Relaxed structures: I4/m Ga2Te5(100) on C2/c NdNbO4(22-1)

1 cell of Ga2Te5(100) on 1 of NdNbO4(22-1), with [001] along [1-10]; the film is strained by −1.1% and −4.2% in the plane and +1.2% along its normal. The learned potential PET-MAD placed the film on the substrate, for up to three pairs of terminations. DFT then relaxed up to 6 Å on each side of the interface, with the rest of the substrate held and the rest of the film rigid, and the same atoms of each slab alone.

The interface (12 Ga, 12 Nb, 12 Nd, 48 O and 30 Te atoms), relaxed in r2SCAN+rVV10:
114
Lattice="6.7012 0 0 -0.2422 7.7823 0 0 0 57.6" pbc="T T F"
O 1.882 7.749 7.091
O 0.384 2.543 7.998
O 4.81 0.501 8.156
O 4.554 3.832 8.293
Nb 5.453 2.19 8.711
Nb 2.528 0.107 8.776
Nd 2.202 3.94 8.776
Nd 5.456 6.121 8.831
O 3.127 6.185 9.193
O 2.953 1.916 9.475
O 0.562 7.513 9.52
O 0.228 4.502 10.088
O 5.679 1.916 10.541
O 2.754 4.378 11.143
O 5.05 6.453 11.114
O 2.803 -0.001 11.5
Nd 0.347 0.303 11.827
Nb 3.339 6.097 11.787
Nd 3.698 2.23 11.913
Nb 0.421 4.203 11.925
O 1.232 2.528 12.361
O 5.404 3.943 12.542
O 1.025 5.896 12.528
O 5.09 0.722 13.265
O 3.557 5.878 13.621
O 0.952 0.647 14.286
O 3.243 2.716 14.266
O 0.698 4.1 14.516
Nb 1.513 2.395 14.841
Nd 4.954 4.345 14.937
Nd 1.624 6.293 14.989
Nb 5.307 0.461 15.086
O 5.88 6.538 15.411
O 5.868 2.209 15.64
O 3.576 0.14 15.66
O 3.02 4.761 16.305
O 1.73 2.134 16.661
O 5.583 4.686 17.325
O 1.173 6.755 17.305
O 5.571 0.357 17.555
Nb 6.144 6.434 17.88
Nd 3.126 0.602 17.977
Nd 6.497 2.55 18.029
Nb 3.237 4.5 18.125
O 4.052 2.795 18.45
O 1.506 4.179 18.7
O 3.798 6.248 18.68
O 1.192 1.017 19.345
O 6.361 6.173 19.7
O 3.776 0.962 20.373
O 6.077 2.963 20.363
O 3.516 4.372 20.61
Nb 4.353 2.685 20.954
Nd 1.066 4.66 21.01
Nb 1.441 0.742 21.14
Nd 4.404 6.581 21.123
O 2.005 6.842 21.368
O 1.99 2.492 21.737
O 6.427 0.38 21.783
O 5.776 4.988 22.316
O 4.551 2.353 22.787
O 1.808 4.995 23.389
O 3.946 7.132 23.522
O 1.71 0.661 23.781
Nd 6.061 0.792 24.035
Nd 2.575 2.941 24.008
Nb 5.983 4.694 24.144
Nb 2.229 6.712 24.243
O 0.185 3.042 24.473
O -0.036 6.366 24.718
O 4.34 4.354 24.841
O 2.488 6.693 25.999
Te 2.216 3.272 27.224
Te 5.545 0.234 27.292
Ga 0.493 1.801 28.536
Ga 3.966 1.854 28.543
Te 2.184 5.93 28.647
Te 5.581 3.427 29.906
Te 2.261 0.672 30.184
Te 2.129 4.475 31.094
Te 5.435 7.21 31.056
Te 5.578 2.023 32.574
Ga 0.438 5.916 32.564
Ga 3.781 5.918 32.602
Te 2.083 7.399 33.978
Te 5.487 4.61 34.121
Te 2.204 3.323 35.093
Te 5.607 0.547 35.243
Ga 3.91 2.025 36.62
Te 2.107 5.914 36.631
Ga 0.551 2.027 36.659
Te 5.554 3.508 38.035
Te 2.258 0.719 38.178
Te 5.433 7.214 39.15
Te 2.136 4.438 39.299
Te 5.578 2.023 40.687
Ga 0.438 5.916 40.676
Ga 3.781 5.918 40.715
Te 2.083 7.399 42.091
Te 5.487 4.61 42.234
Te 2.204 3.323 43.206
Te 5.607 0.547 43.356
Ga 3.91 2.025 44.733
Te 2.107 5.914 44.744
Ga 0.551 2.027 44.772
Te 5.556 3.594 46.119
Te 2.255 0.74 46.283
Te 5.433 7.282 47.147
Te 2.125 4.564 47.432
Te 5.523 2.183 48.512
Ga 0.475 6.145 48.833
Ga 3.735 6.141 48.849
Te 5.461 4.696 50.207
Te 2.101 7.587 50.203

The strained slab of I4/m Ga2Te5(100) alone (12 Ga and 30 Te atoms), relaxed in r2SCAN+rVV10:
42
Lattice="6.7012 0 0 -0.2422 7.7823 0 0 0 38.4" pbc="T T F"
Te 2.268 3.356 7.639
Te 5.636 0.453 7.651
Ga 0.554 1.9 9.029
Ga 4.005 1.91 9.001
Te 2.193 5.835 9.356
Te 5.608 3.478 10.426
Te 2.306 0.765 10.698
Te 5.474 7.279 11.566
Te 2.169 4.441 11.751
Te 5.618 2.114 13.109
Ga 0.478 6.008 13.098
Ga 3.82 6.009 13.137
Te 2.122 7.491 14.513
Te 5.527 4.702 14.656
Te 2.243 3.415 15.628
Te 5.647 0.638 15.777
Ga 0.591 2.118 17.193
Ga 3.949 2.116 17.154
Te 2.146 6.005 17.165
Te 5.594 3.6 18.569
Te 2.297 0.81 18.712
Te 5.473 7.306 19.684
Te 2.175 4.529 19.834
Te 5.618 2.114 21.222
Ga 0.478 6.008 21.211
Ga 3.82 6.009 21.25
Te 2.122 7.491 22.626
Te 5.527 4.702 22.769
Te 2.243 3.415 23.741
Te 5.647 0.638 23.89
Ga 0.591 2.118 25.306
Ga 3.949 2.116 25.267
Te 2.146 6.005 25.278
Te 5.595 3.686 26.654
Te 2.294 0.832 26.817
Te 5.472 7.373 27.681
Te 2.164 4.655 27.967
Te 5.562 2.275 29.047
Ga 0.514 6.237 29.368
Ga 3.775 6.233 29.383
Te 5.5 4.788 30.742
Te 2.141 7.678 30.738
